Relaxed structures from a DFT study of these cases:
- a single Ru adatom on bare TaC(100)
- a 2-atom Ru cluster on bare TaC(100)
- a 3-atom Ru cluster on bare TaC(100)
- a 4-atom Ru cluster on bare TaC(100)
- a 5-atom Ru cluster on bare TaC(100)
- a 6-atom Ru cluster on bare TaC(100)

They can include metastable forms and reference structures, such as a clean host or a free molecule. Learned potentials proposed many of the starting structures, and made any amorphous part.

A slab (C52Ru2Ta52, net moment 2.5 μB), relaxed in RPBE with the first 52 atoms held:
106
Lattice="11.3545 0 0 0 11.3545 0 0 0 25.2" pbc="T T F"
C 0 0 2
Ta 2.184 0.437 2
C 4.367 0.873 2
Ta 6.551 1.31 2
C 8.734 1.747 2
Ta 10.918 2.184 2
C 1.747 2.62 2
Ta 3.93 3.057 2
C 6.114 3.494 2
Ta 8.298 3.93 2
C 10.481 4.367 2
Ta 1.31 4.804 2
C 3.494 5.24 2
Ta 5.677 5.677 2
C 7.861 6.114 2
Ta 10.044 6.551 2
C 0.873 6.987 2
Ta 3.057 7.424 2
C 5.24 7.861 2
Ta 7.424 8.298 2
C 9.608 8.734 2
Ta 0.437 9.171 2
C 2.62 9.608 2
Ta 4.804 10.044 2
C 6.987 10.481 2
Ta 9.171 10.918 2
Ta 0 0 4.227
C 2.184 0.437 4.227
Ta 4.367 0.873 4.227
C 6.551 1.31 4.227
Ta 8.734 1.747 4.227
C 10.918 2.184 4.227
Ta 1.747 2.62 4.227
C 3.93 3.057 4.227
Ta 6.114 3.494 4.227
C 8.298 3.93 4.227
Ta 10.481 4.367 4.227
C 1.31 4.804 4.227
Ta 3.494 5.24 4.227
C 5.677 5.677 4.227
Ta 7.861 6.114 4.227
C 10.044 6.551 4.227
Ta 0.873 6.987 4.227
C 3.057 7.424 4.227
Ta 5.24 7.861 4.227
C 7.424 8.298 4.227
Ta 9.608 8.734 4.227
C 0.437 9.171 4.227
Ta 2.62 9.608 4.227
C 4.804 10.044 4.227
Ta 6.987 10.481 4.227
C 9.171 10.918 4.227
Ta 2.19 0.447 6.446
Ta 6.547 1.306 6.422
Ta 10.936 2.182 6.444
Ta 8.296 3.93 6.424
Ta 1.312 4.804 6.424
Ta 10.026 6.553 6.444
Ta 3.06 7.429 6.422
Ta 7.418 8.287 6.445
Ta 0.434 9.18 6.435
Ta 9.174 10.909 6.435
C 0.005 0.003 6.498
C 4.37 0.881 6.509
C 8.744 1.741 6.5
C 1.759 2.628 6.508
Ta 3.948 3.083 6.49
C 6.123 3.486 6.493
C 10.481 4.367 6.498
C 3.485 5.248 6.493
Ta 5.659 5.651 6.489
C 7.848 6.106 6.509
C 0.863 6.993 6.5
C 5.237 7.854 6.509
C 9.602 8.731 6.499
C 2.619 9.615 6.5
Ta 4.804 10.045 6.453
C 6.988 10.474 6.5
Ta 4.362 0.851 8.616
Ta 8.781 1.718 8.598
Ta 1.736 2.614 8.615
Ta 10.481 4.367 8.595
Ta 7.871 6.12 8.615
Ta 0.826 7.016 8.598
Ta 5.246 7.883 8.616
Ta 9.597 8.74 8.603
Ta 2.615 9.614 8.6
Ta 6.992 10.474 8.6
Ta 0.01 11.348 8.603
Ta 6.233 3.409 8.655
Ta 3.375 5.326 8.655
C 2.188 0.451 8.79
C 6.575 1.281 8.769
C 10.928 2.189 8.808
C 8.324 3.915 8.768
C 1.284 4.819 8.768
C 10.034 6.545 8.808
C 3.032 7.453 8.769
C 7.419 8.283 8.79
C 0.432 9.179 8.792
C 4.804 10.044 8.818
C 9.176 10.91 8.792
C 3.946 3.078 8.943
C 5.661 5.654 8.939
Ru 4.796 4.357 10.517
Ru 4.761 4.318 12.789

A slab (C52Ru2Ta52, net moment 2.5 μB), relaxed in PBEsol with the first 52 atoms held:
106
Lattice="11.3545 0 0 0 11.3545 0 0 0 25.2" pbc="T T F"
C 0 0 2
Ta 2.184 0.437 2
C 4.367 0.873 2
Ta 6.551 1.31 2
C 8.734 1.747 2
Ta 10.918 2.184 2
C 1.747 2.62 2
Ta 3.93 3.057 2
C 6.114 3.494 2
Ta 8.298 3.93 2
C 10.481 4.367 2
Ta 1.31 4.804 2
C 3.494 5.24 2
Ta 5.677 5.677 2
C 7.861 6.114 2
Ta 10.044 6.551 2
C 0.873 6.987 2
Ta 3.057 7.424 2
C 5.24 7.861 2
Ta 7.424 8.298 2
C 9.608 8.734 2
Ta 0.437 9.171 2
C 2.62 9.608 2
Ta 4.804 10.044 2
C 6.987 10.481 2
Ta 9.171 10.918 2
Ta 0 0 4.227
C 2.184 0.437 4.227
Ta 4.367 0.873 4.227
C 6.551 1.31 4.227
Ta 8.734 1.747 4.227
C 10.918 2.184 4.227
Ta 1.747 2.62 4.227
C 3.93 3.057 4.227
Ta 6.114 3.494 4.227
C 8.298 3.93 4.227
Ta 10.481 4.367 4.227
C 1.31 4.804 4.227
Ta 3.494 5.24 4.227
C 5.677 5.677 4.227
Ta 7.861 6.114 4.227
C 10.044 6.551 4.227
Ta 0.873 6.987 4.227
C 3.057 7.424 4.227
Ta 5.24 7.861 4.227
C 7.424 8.298 4.227
Ta 9.608 8.734 4.227
C 0.437 9.171 4.227
Ta 2.62 9.608 4.227
C 4.804 10.044 4.227
Ta 6.987 10.481 4.227
C 9.171 10.918 4.227
Ta 2.19 0.447 6.402
Ta 6.55 1.299 6.38
Ta 10.939 2.182 6.398
Ta 3.948 3.084 6.446
C 6.126 3.482 6.447
Ta 8.301 3.93 6.382
Ta 1.307 4.805 6.381
C 3.481 5.252 6.447
Ta 5.658 5.649 6.446
Ta 10.024 6.552 6.397
Ta 3.058 7.436 6.379
Ta 7.418 8.287 6.401
Ta 0.432 9.182 6.392
Ta 4.804 10.045 6.403
Ta 9.175 10.907 6.392
C 0.005 0.004 6.455
C 4.371 0.88 6.467
C 8.748 1.739 6.456
C 1.759 2.629 6.465
C 10.481 4.367 6.453
C 7.848 6.105 6.466
C 0.86 6.995 6.456
C 5.237 7.854 6.467
C 9.602 8.73 6.455
C 2.618 9.617 6.455
C 6.989 10.472 6.455
Ta 4.364 0.847 8.536
Ta 8.788 1.714 8.519
Ta 1.732 2.616 8.535
Ta 10.481 4.367 8.516
Ta 7.874 6.118 8.535
Ta 0.819 7.02 8.519
Ta 5.244 7.886 8.536
Ta 9.595 8.74 8.524
Ta 2.615 9.616 8.521
Ta 6.993 10.472 8.521
Ta 0.012 11.348 8.524
Ta 6.261 3.389 8.559
Ta 3.348 5.347 8.559
C 2.191 0.456 8.7
C 6.579 1.274 8.683
C 10.928 2.188 8.712
C 8.329 3.913 8.683
C 1.278 4.821 8.683
C 10.033 6.546 8.711
C 3.029 7.461 8.683
C 7.417 8.278 8.7
C 0.431 9.181 8.699
C 4.804 10.044 8.718
C 9.177 10.907 8.699
C 3.954 3.09 8.821
C 5.652 5.642 8.821
Ru 4.794 4.354 10.341
Ru 4.756 4.31 12.544

A slab (C52Ru3Ta52), relaxed in r2SCAN+rVV10 with the first 52 atoms held:
107
Lattice="11.3545 0 0 0 11.3545 0 0 0 25.2" pbc="T T F"
C 0 0 2
Ta 2.184 0.437 2
C 4.367 0.873 2
Ta 6.551 1.31 2
C 8.734 1.747 2
Ta 10.918 2.184 2
C 1.747 2.62 2
Ta 3.93 3.057 2
C 6.114 3.494 2
Ta 8.298 3.93 2
C 10.481 4.367 2
Ta 1.31 4.804 2
C 3.494 5.24 2
Ta 5.677 5.677 2
C 7.861 6.114 2
Ta 10.044 6.551 2
C 0.873 6.987 2
Ta 3.057 7.424 2
C 5.24 7.861 2
Ta 7.424 8.298 2
C 9.608 8.734 2
Ta 0.437 9.171 2
C 2.62 9.608 2
Ta 4.804 10.044 2
C 6.987 10.481 2
Ta 9.171 10.918 2
Ta 0 0 4.227
C 2.184 0.437 4.227
Ta 4.367 0.873 4.227
C 6.551 1.31 4.227
Ta 8.734 1.747 4.227
C 10.918 2.184 4.227
Ta 1.747 2.62 4.227
C 3.93 3.057 4.227
Ta 6.114 3.494 4.227
C 8.298 3.93 4.227
Ta 10.481 4.367 4.227
C 1.31 4.804 4.227
Ta 3.494 5.24 4.227
C 5.677 5.677 4.227
Ta 7.861 6.114 4.227
C 10.044 6.551 4.227
Ta 0.873 6.987 4.227
C 3.057 7.424 4.227
Ta 5.24 7.861 4.227
C 7.424 8.298 4.227
Ta 9.608 8.734 4.227
C 0.437 9.171 4.227
Ta 2.62 9.608 4.227
C 4.804 10.044 4.227
Ta 6.987 10.481 4.227
C 9.171 10.918 4.227
Ta 2.207 0.424 6.388
Ta 10.895 2.196 6.388
Ta 3.943 3.05 6.375
Ta 1.295 4.817 6.387
Ta 5.69 5.673 6.391
Ta 10.04 6.526 6.409
Ta 3.062 7.448 6.409
Ta 7.411 8.302 6.391
Ta 0.453 9.158 6.387
Ta 9.158 10.924 6.375
C 4.357 0.881 6.495
Ta 6.551 1.31 6.51
C 8.744 1.739 6.495
C 1.742 2.624 6.478
C 6.103 3.502 6.495
Ta 8.285 3.91 6.526
C 10.481 4.364 6.489
C 3.491 5.247 6.476
C 7.861 6.116 6.488
C 0.873 6.987 6.473
C 5.241 7.858 6.488
C 9.611 8.728 6.476
C 2.621 9.61 6.489
Ta 4.817 10.065 6.526
C 6.999 10.473 6.495
C 0.005 11.351 6.478
C 6.551 1.31 8.542
Ta 1.731 2.628 8.535
Ta 3.463 5.252 8.538
Ta 0.873 6.987 8.548
Ta 9.639 8.723 8.538
Ta 0.016 11.346 8.535
C 8.307 3.943 8.626
Ta 10.521 4.384 8.588
Ta 7.874 6.16 8.584
Ta 5.228 7.814 8.584
Ta 2.58 9.591 8.588
C 4.795 10.032 8.627
C 2.171 0.453 8.715
Ta 4.291 0.912 8.692
Ta 8.81 1.708 8.692
C 10.93 2.167 8.715
C 3.9 3.081 8.698
Ta 6.053 3.555 8.689
C 1.308 4.806 8.725
C 5.659 5.687 8.727
C 10.048 6.546 8.738
C 3.054 7.428 8.738
C 7.442 8.288 8.727
C 0.439 9.169 8.725
Ta 7.048 10.42 8.689
C 9.202 10.894 8.698
Ru 6.552 1.311 10.399
Ru 8.008 3.492 10.457
Ru 5.095 10.485 10.457

A slab (C52Ru3Ta52, net moment 2.3 μB), relaxed in r2SCAN+rVV10 with the first 52 atoms held:
107
Lattice="11.3545 0 0 0 11.3545 0 0 0 25.2" pbc="T T F"
C 0 0 2
Ta 2.184 0.437 2
C 4.367 0.873 2
Ta 6.551 1.31 2
C 8.734 1.747 2
Ta 10.918 2.184 2
C 1.747 2.62 2
Ta 3.93 3.057 2
C 6.114 3.494 2
Ta 8.298 3.93 2
C 10.481 4.367 2
Ta 1.31 4.804 2
C 3.494 5.24 2
Ta 5.677 5.677 2
C 7.861 6.114 2
Ta 10.044 6.551 2
C 0.873 6.987 2
Ta 3.057 7.424 2
C 5.24 7.861 2
Ta 7.424 8.298 2
C 9.608 8.734 2
Ta 0.437 9.171 2
C 2.62 9.608 2
Ta 4.804 10.044 2
C 6.987 10.481 2
Ta 9.171 10.918 2
Ta 0 0 4.227
C 2.184 0.437 4.227
Ta 4.367 0.873 4.227
C 6.551 1.31 4.227
Ta 8.734 1.747 4.227
C 10.918 2.184 4.227
Ta 1.747 2.62 4.227
C 3.93 3.057 4.227
Ta 6.114 3.494 4.227
C 8.298 3.93 4.227
Ta 10.481 4.367 4.227
C 1.31 4.804 4.227
Ta 3.494 5.24 4.227
C 5.677 5.677 4.227
Ta 7.861 6.114 4.227
C 10.044 6.551 4.227
Ta 0.873 6.987 4.227
C 3.057 7.424 4.227
Ta 5.24 7.861 4.227
C 7.424 8.298 4.227
Ta 9.608 8.734 4.227
C 0.437 9.171 4.227
Ta 2.62 9.608 4.227
C 4.804 10.044 4.227
Ta 6.987 10.481 4.227
C 9.171 10.918 4.227
Ta 2.184 0.437 6.382
Ta 6.554 1.298 6.392
Ta 10.928 2.205 6.412
Ta 3.911 3.068 6.4
Ta 8.309 3.929 6.387
Ta 5.659 5.691 6.401
Ta 10.063 6.537 6.401
Ta 7.413 8.299 6.386
Ta 0.456 9.16 6.4
Ta 4.794 10.022 6.412
Ta 9.167 10.929 6.393
C -0.001 0.004 6.48
C 4.368 0.87 6.48
C 8.738 1.75 6.475
C 1.748 2.617 6.498
C 6.112 3.491 6.476
C 10.478 4.369 6.499
Ta 1.323 4.824 6.514
C 3.503 5.233 6.5
C 7.861 6.114 6.481
C 0.864 6.995 6.5
Ta 3.045 7.403 6.514
C 5.244 7.859 6.499
C 9.61 8.736 6.476
C 2.62 9.611 6.497
C 6.984 10.478 6.475
Ta 11.341 -0.001 8.546
Ta 4.38 0.875 8.546
Ta 8.737 1.74 8.545
Ta 6.133 3.482 8.539
Ta 7.861 6.114 8.545
Ta 9.589 8.746 8.539
Ta 6.984 10.488 8.545
Ta 1.744 2.588 8.619
Ta 10.455 4.353 8.62
C 1.298 4.79 8.562
C 3.067 7.44 8.562
Ta 5.265 7.875 8.623
Ta 2.623 9.642 8.617
C 2.183 0.437 8.741
C 6.551 1.304 8.715
C 10.912 2.183 8.728
C 3.953 3.043 8.708
C 8.299 3.933 8.727
Ta 3.552 5.199 8.716
C 5.695 5.656 8.709
C 10.027 6.572 8.71
Ta 0.815 7.029 8.714
C 7.422 8.294 8.727
C 0.414 9.184 8.709
C 4.809 10.046 8.728
C 9.171 10.924 8.715
Ru 1.443 4.988 10.48
Ru 2.942 7.233 10.48
Ru 2.248 6.074 12.407

A slab (C52Ru3Ta52, net moment 3.9 μB), relaxed in r2SCAN+rVV10 with the first 52 atoms held:
107
Lattice="11.3545 0 0 0 11.3545 0 0 0 25.2" pbc="T T F"
C 0 0 2
Ta 2.184 0.437 2
C 4.367 0.873 2
Ta 6.551 1.31 2
C 8.734 1.747 2
Ta 10.918 2.184 2
C 1.747 2.62 2
Ta 3.93 3.057 2
C 6.114 3.494 2
Ta 8.298 3.93 2
C 10.481 4.367 2
Ta 1.31 4.804 2
C 3.494 5.24 2
Ta 5.677 5.677 2
C 7.861 6.114 2
Ta 10.044 6.551 2
C 0.873 6.987 2
Ta 3.057 7.424 2
C 5.24 7.861 2
Ta 7.424 8.298 2
C 9.608 8.734 2
Ta 0.437 9.171 2
C 2.62 9.608 2
Ta 4.804 10.044 2
C 6.987 10.481 2
Ta 9.171 10.918 2
Ta 0 0 4.227
C 2.184 0.437 4.227
Ta 4.367 0.873 4.227
C 6.551 1.31 4.227
Ta 8.734 1.747 4.227
C 10.918 2.184 4.227
Ta 1.747 2.62 4.227
C 3.93 3.057 4.227
Ta 6.114 3.494 4.227
C 8.298 3.93 4.227
Ta 10.481 4.367 4.227
C 1.31 4.804 4.227
Ta 3.494 5.24 4.227
C 5.677 5.677 4.227
Ta 7.861 6.114 4.227
C 10.044 6.551 4.227
Ta 0.873 6.987 4.227
C 3.057 7.424 4.227
Ta 5.24 7.861 4.227
C 7.424 8.298 4.227
Ta 9.608 8.734 4.227
C 0.437 9.171 4.227
Ta 2.62 9.608 4.227
C 4.804 10.044 4.227
Ta 6.987 10.481 4.227
C 9.171 10.918 4.227
Ta 2.198 0.428 6.407
Ta 6.556 1.281 6.414
Ta 10.91 2.172 6.412
Ta 3.931 3.058 6.39
Ta 8.304 3.923 6.386
Ta 1.31 4.804 6.396
Ta 5.671 5.685 6.386
Ta 10.043 6.549 6.391
Ta 3.064 7.435 6.412
Ta 7.419 8.326 6.413
Ta 0.423 9.18 6.407
C 0.007 0.002 6.487
C 4.37 0.881 6.496
C 8.732 1.751 6.497
C 1.747 2.618 6.476
C 6.117 3.489 6.476
C 10.483 4.362 6.475
C 3.491 5.245 6.475
C 7.857 6.119 6.476
C 0.873 6.99 6.475
C 5.243 7.856 6.498
C 9.604 8.727 6.496
C 2.614 9.606 6.487
Ta 4.812 10.046 6.481
C 6.987 10.481 6.486
Ta 9.162 10.917 6.481
Ta 1.743 2.625 8.547
Ta 6.113 3.505 8.539
Ta 10.488 4.367 8.542
Ta 3.487 5.241 8.542
Ta 7.862 6.103 8.539
Ta 0.877 6.983 8.547
Ta 0.034 0.013 8.587
Ta 4.359 0.912 8.613
Ta 8.729 1.784 8.617
Ta 5.246 7.823 8.615
Ta 9.616 8.695 8.611
Ta 2.587 9.594 8.587
C 4.79 10.043 8.581
C 9.185 10.918 8.581
C 2.176 0.444 8.73
C 6.547 1.341 8.664
C 10.932 2.193 8.721
C 3.937 3.057 8.727
C 8.297 3.924 8.728
C 1.31 4.804 8.721
C 5.677 5.684 8.728
C 10.038 6.55 8.727
C 3.043 7.415 8.721
C 7.427 8.268 8.667
C 0.444 9.164 8.73
Ta 6.988 10.48 8.684
Ru 5.018 10.098 10.498
Ru 8.952 10.884 10.498
Ru 6.986 10.489 11.74

A slab (C52Ru3Ta52), relaxed in RPBE with the first 52 atoms held:
107
Lattice="11.3545 0 0 0 11.3545 0 0 0 25.2" pbc="T T F"
C 0 0 2
Ta 2.184 0.437 2
C 4.367 0.873 2
Ta 6.551 1.31 2
C 8.734 1.747 2
Ta 10.918 2.184 2
C 1.747 2.62 2
Ta 3.93 3.057 2
C 6.114 3.494 2
Ta 8.298 3.93 2
C 10.481 4.367 2
Ta 1.31 4.804 2
C 3.494 5.24 2
Ta 5.677 5.677 2
C 7.861 6.114 2
Ta 10.044 6.551 2
C 0.873 6.987 2
Ta 3.057 7.424 2
C 5.24 7.861 2
Ta 7.424 8.298 2
C 9.608 8.734 2
Ta 0.437 9.171 2
C 2.62 9.608 2
Ta 4.804 10.044 2
C 6.987 10.481 2
Ta 9.171 10.918 2
Ta 0 0 4.227
C 2.184 0.437 4.227
Ta 4.367 0.873 4.227
C 6.551 1.31 4.227
Ta 8.734 1.747 4.227
C 10.918 2.184 4.227
Ta 1.747 2.62 4.227
C 3.93 3.057 4.227
Ta 6.114 3.494 4.227
C 8.298 3.93 4.227
Ta 10.481 4.367 4.227
C 1.31 4.804 4.227
Ta 3.494 5.24 4.227
C 5.677 5.677 4.227
Ta 7.861 6.114 4.227
C 10.044 6.551 4.227
Ta 0.873 6.987 4.227
C 3.057 7.424 4.227
Ta 5.24 7.861 4.227
C 7.424 8.298 4.227
Ta 9.608 8.734 4.227
C 0.437 9.171 4.227
Ta 2.62 9.608 4.227
C 4.804 10.044 4.227
Ta 6.987 10.481 4.227
C 9.171 10.918 4.227
Ta 2.204 0.424 6.42
Ta 10.897 2.196 6.42
Ta 3.944 3.052 6.406
Ta 1.297 4.817 6.42
Ta 5.688 5.674 6.424
Ta 10.04 6.529 6.443
Ta 3.061 7.446 6.443
Ta 7.413 8.301 6.424
Ta 0.449 9.158 6.421
Ta 9.157 10.923 6.405
C 4.358 0.881 6.527
Ta 6.551 1.31 6.542
C 8.743 1.739 6.527
C 1.743 2.623 6.504
C 6.106 3.502 6.527
C 10.482 4.367 6.516
C 3.49 5.246 6.503
C 7.86 6.114 6.514
C 0.873 6.987 6.501
C 5.241 7.861 6.514
C 9.611 8.729 6.503
C 2.619 9.608 6.516
C 6.994 10.473 6.527
C 0.004 11.352 6.504
Ta 8.288 3.911 6.557
Ta 4.813 10.064 6.557
C 6.551 1.31 8.609
Ta 1.732 2.63 8.588
Ta 10.523 4.383 8.642
Ta 3.464 5.254 8.593
Ta 7.873 6.159 8.638
Ta 0.873 6.987 8.604
Ta 5.228 7.816 8.638
Ta 9.637 8.721 8.593
Ta 2.578 9.592 8.642
Ta 0.015 11.345 8.588
Ta 4.29 0.91 8.75
Ta 8.811 1.71 8.749
Ta 6.055 3.555 8.746
C 8.306 3.938 8.694
C 4.795 10.036 8.694
Ta 7.047 10.419 8.746
C 2.168 0.453 8.783
C 10.933 2.167 8.783
C 3.899 3.082 8.765
C 1.31 4.806 8.795
C 5.659 5.688 8.796
C 10.047 6.545 8.809
C 3.054 7.429 8.809
C 7.442 8.286 8.797
C 0.436 9.168 8.795
C 9.202 10.893 8.765
Ru 6.551 1.311 10.491
Ru 8.024 3.515 10.556
Ru 5.078 10.461 10.556

A slab (C52Ru3Ta52), relaxed in PBEsol with the first 52 atoms held:
107
Lattice="11.3545 0 0 0 11.3545 0 0 0 25.2" pbc="T T F"
C 0 0 2
Ta 2.184 0.437 2
C 4.367 0.873 2
Ta 6.551 1.31 2
C 8.734 1.747 2
Ta 10.918 2.184 2
C 1.747 2.62 2
Ta 3.93 3.057 2
C 6.114 3.494 2
Ta 8.298 3.93 2
C 10.481 4.367 2
Ta 1.31 4.804 2
C 3.494 5.24 2
Ta 5.677 5.677 2
C 7.861 6.114 2
Ta 10.044 6.551 2
C 0.873 6.987 2
Ta 3.057 7.424 2
C 5.24 7.861 2
Ta 7.424 8.298 2
C 9.608 8.734 2
Ta 0.437 9.171 2
C 2.62 9.608 2
Ta 4.804 10.044 2
C 6.987 10.481 2
Ta 9.171 10.918 2
Ta 0 0 4.227
C 2.184 0.437 4.227
Ta 4.367 0.873 4.227
C 6.551 1.31 4.227
Ta 8.734 1.747 4.227
C 10.918 2.184 4.227
Ta 1.747 2.62 4.227
C 3.93 3.057 4.227
Ta 6.114 3.494 4.227
C 8.298 3.93 4.227
Ta 10.481 4.367 4.227
C 1.31 4.804 4.227
Ta 3.494 5.24 4.227
C 5.677 5.677 4.227
Ta 7.861 6.114 4.227
C 10.044 6.551 4.227
Ta 0.873 6.987 4.227
C 3.057 7.424 4.227
Ta 5.24 7.861 4.227
C 7.424 8.298 4.227
Ta 9.608 8.734 4.227
C 0.437 9.171 4.227
Ta 2.62 9.608 4.227
C 4.804 10.044 4.227
Ta 6.987 10.481 4.227
C 9.171 10.918 4.227
Ta 2.203 0.426 6.383
Ta 10.899 2.194 6.383
Ta 3.941 3.052 6.372
Ta 1.296 4.815 6.383
Ta 5.687 5.674 6.386
Ta 10.042 6.53 6.399
Ta 3.06 7.444 6.399
Ta 7.414 8.3 6.386
Ta 0.452 9.16 6.383
Ta 9.161 10.922 6.371
C 4.357 0.879 6.477
Ta 6.551 1.31 6.482
C 8.744 1.741 6.477
C 1.742 2.624 6.458
C 6.105 3.502 6.476
Ta 8.287 3.913 6.498
C 10.482 4.365 6.469
C 3.49 5.247 6.458
C 7.861 6.116 6.469
C 0.873 6.987 6.457
C 5.241 7.859 6.468
C 9.611 8.727 6.458
C 2.621 9.609 6.469
Ta 4.815 10.062 6.499
C 6.997 10.473 6.476
C 0.006 11.351 6.458
C 6.551 1.31 8.523
Ta 1.731 2.63 8.513
Ta 3.465 5.253 8.516
Ta 0.874 6.987 8.526
Ta 9.637 8.722 8.516
Ta 0.016 11.345 8.513
C 8.307 3.941 8.619
Ta 10.52 4.383 8.558
Ta 7.871 6.157 8.554
Ta 5.23 7.817 8.554
Ta 2.582 9.592 8.558
C 4.795 10.034 8.619
Ta 7.053 10.417 8.65
C 2.17 0.453 8.693
Ta 4.287 0.915 8.653
Ta 8.815 1.705 8.653
C 10.932 2.167 8.693
C 3.898 3.083 8.676
Ta 6.049 3.557 8.65
C 1.309 4.807 8.703
C 5.659 5.688 8.706
C 10.047 6.544 8.713
C 3.054 7.431 8.713
C 7.442 8.287 8.706
C 0.438 9.168 8.703
C 9.203 10.892 8.676
Ru 6.551 1.309 10.371
Ru 7.987 3.458 10.434
Ru 5.114 10.515 10.434

A slab (C52Ru3Ta52, net moment 1.5 μB), relaxed in RPBE with the first 52 atoms held:
107
Lattice="11.3545 0 0 0 11.3545 0 0 0 25.2" pbc="T T F"
C 0 0 2
Ta 2.184 0.437 2
C 4.367 0.873 2
Ta 6.551 1.31 2
C 8.734 1.747 2
Ta 10.918 2.184 2
C 1.747 2.62 2
Ta 3.93 3.057 2
C 6.114 3.494 2
Ta 8.298 3.93 2
C 10.481 4.367 2
Ta 1.31 4.804 2
C 3.494 5.24 2
Ta 5.677 5.677 2
C 7.861 6.114 2
Ta 10.044 6.551 2
C 0.873 6.987 2
Ta 3.057 7.424 2
C 5.24 7.861 2
Ta 7.424 8.298 2
C 9.608 8.734 2
Ta 0.437 9.171 2
C 2.62 9.608 2
Ta 4.804 10.044 2
C 6.987 10.481 2
Ta 9.171 10.918 2
Ta 0 0 4.227
C 2.184 0.437 4.227
Ta 4.367 0.873 4.227
C 6.551 1.31 4.227
Ta 8.734 1.747 4.227
C 10.918 2.184 4.227
Ta 1.747 2.62 4.227
C 3.93 3.057 4.227
Ta 6.114 3.494 4.227
C 8.298 3.93 4.227
Ta 10.481 4.367 4.227
C 1.31 4.804 4.227
Ta 3.494 5.24 4.227
C 5.677 5.677 4.227
Ta 7.861 6.114 4.227
C 10.044 6.551 4.227
Ta 0.873 6.987 4.227
C 3.057 7.424 4.227
Ta 5.24 7.861 4.227
C 7.424 8.298 4.227
Ta 9.608 8.734 4.227
C 0.437 9.171 4.227
Ta 2.62 9.608 4.227
C 4.804 10.044 4.227
Ta 6.987 10.481 4.227
C 9.171 10.918 4.227
Ta 2.183 0.437 6.413
Ta 6.554 1.3 6.426
Ta 10.926 2.202 6.446
Ta 3.914 3.065 6.43
Ta 8.308 3.928 6.419
Ta 5.661 5.687 6.43
Ta 10.06 6.541 6.43
Ta 7.414 8.3 6.418
Ta 0.453 9.163 6.43
Ta 4.796 10.025 6.446
Ta 9.167 10.928 6.427
C 0 0.004 6.506
C 4.367 0.869 6.506
C 8.737 1.749 6.5
C 1.748 2.618 6.528
C 6.114 3.491 6.501
C 10.478 4.369 6.529
C 3.502 5.233 6.529
C 7.861 6.114 6.506
C 0.865 6.995 6.529
C 5.243 7.859 6.53
C 9.608 8.737 6.501
C 2.619 9.61 6.528
C 6.984 10.479 6.5
Ta 1.321 4.823 6.555
Ta 3.046 7.404 6.554
Ta 11.342 0.002 8.601
Ta 4.379 0.872 8.601
Ta 8.738 1.74 8.601
Ta 6.136 3.478 8.591
C 1.302 4.795 8.638
Ta 7.861 6.114 8.598
C 3.064 7.434 8.637
Ta 9.586 8.75 8.592
Ta 6.983 10.487 8.601
Ta 1.745 2.588 8.675
Ta 10.453 4.356 8.677
Ta 5.267 7.872 8.678
Ta 2.621 9.64 8.673
C 2.183 0.437 8.809
C 6.55 1.303 8.786
C 10.913 2.184 8.807
C 3.952 3.041 8.777
C 8.297 3.933 8.796
Ta 3.557 5.195 8.764
C 5.696 5.657 8.778
C 10.025 6.571 8.779
Ta 0.809 7.033 8.762
C 7.424 8.295 8.796
C 0.415 9.187 8.778
C 4.808 10.044 8.807
C 9.171 10.924 8.786
Ru 1.443 4.995 10.583
Ru 2.933 7.228 10.582
Ru 2.218 6.092 12.537

A slab (C52Ru3Ta52, net moment 1.5 μB), relaxed in PBEsol with the first 52 atoms held:
107
Lattice="11.3545 0 0 0 11.3545 0 0 0 25.2" pbc="T T F"
C 0 0 2
Ta 2.184 0.437 2
C 4.367 0.873 2
Ta 6.551 1.31 2
C 8.734 1.747 2
Ta 10.918 2.184 2
C 1.747 2.62 2
Ta 3.93 3.057 2
C 6.114 3.494 2
Ta 8.298 3.93 2
C 10.481 4.367 2
Ta 1.31 4.804 2
C 3.494 5.24 2
Ta 5.677 5.677 2
C 7.861 6.114 2
Ta 10.044 6.551 2
C 0.873 6.987 2
Ta 3.057 7.424 2
C 5.24 7.861 2
Ta 7.424 8.298 2
C 9.608 8.734 2
Ta 0.437 9.171 2
C 2.62 9.608 2
Ta 4.804 10.044 2
C 6.987 10.481 2
Ta 9.171 10.918 2
Ta 0 0 4.227
C 2.184 0.437 4.227
Ta 4.367 0.873 4.227
C 6.551 1.31 4.227
Ta 8.734 1.747 4.227
C 10.918 2.184 4.227
Ta 1.747 2.62 4.227
C 3.93 3.057 4.227
Ta 6.114 3.494 4.227
C 8.298 3.93 4.227
Ta 10.481 4.367 4.227
C 1.31 4.804 4.227
Ta 3.494 5.24 4.227
C 5.677 5.677 4.227
Ta 7.861 6.114 4.227
C 10.044 6.551 4.227
Ta 0.873 6.987 4.227
C 3.057 7.424 4.227
Ta 5.24 7.861 4.227
C 7.424 8.298 4.227
Ta 9.608 8.734 4.227
C 0.437 9.171 4.227
Ta 2.62 9.608 4.227
C 4.804 10.044 4.227
Ta 6.987 10.481 4.227
C 9.171 10.918 4.227
Ta 2.184 0.437 6.377
Ta 6.554 1.299 6.386
Ta 10.926 2.202 6.404
Ta 3.913 3.065 6.392
Ta 8.309 3.929 6.381
Ta 5.662 5.688 6.392
Ta 10.06 6.54 6.392
Ta 7.413 8.299 6.381
Ta 0.454 9.163 6.392
Ta 4.795 10.025 6.404
Ta 9.167 10.929 6.386
C -0.001 0.005 6.461
C 4.367 0.869 6.461
C 8.738 1.749 6.457
C 1.747 2.617 6.48
C 6.113 3.491 6.457
C 10.477 4.368 6.48
Ta 1.321 4.824 6.491
C 3.503 5.233 6.48
C 7.861 6.114 6.462
C 0.864 6.995 6.48
Ta 3.046 7.404 6.491
C 5.244 7.86 6.481
C 9.609 8.737 6.457
C 2.62 9.611 6.479
C 6.984 10.478 6.457
Ta 11.343 0 8.523
Ta 4.378 0.873 8.523
Ta 8.739 1.741 8.523
Ta 6.135 3.48 8.515
C 1.3 4.793 8.55
Ta 7.861 6.114 8.521
C 3.065 7.436 8.55
Ta 9.587 8.748 8.516
Ta 6.982 10.487 8.523
Ta 1.746 2.59 8.589
Ta 10.456 4.356 8.591
Ta 5.263 7.872 8.593
Ta 2.621 9.639 8.587
C 2.183 0.437 8.714
C 6.55 1.304 8.692
C 10.913 2.184 8.71
C 3.951 3.042 8.688
C 8.299 3.933 8.702
Ta 3.558 5.194 8.67
C 5.695 5.657 8.69
C 10.027 6.571 8.691
Ta 0.808 7.034 8.668
C 7.422 8.295 8.702
C 0.416 9.186 8.689
C 4.808 10.044 8.71
C 9.171 10.924 8.692
Ru 1.452 4.999 10.455
Ru 2.935 7.216 10.454
Ru 2.269 6.058 12.347
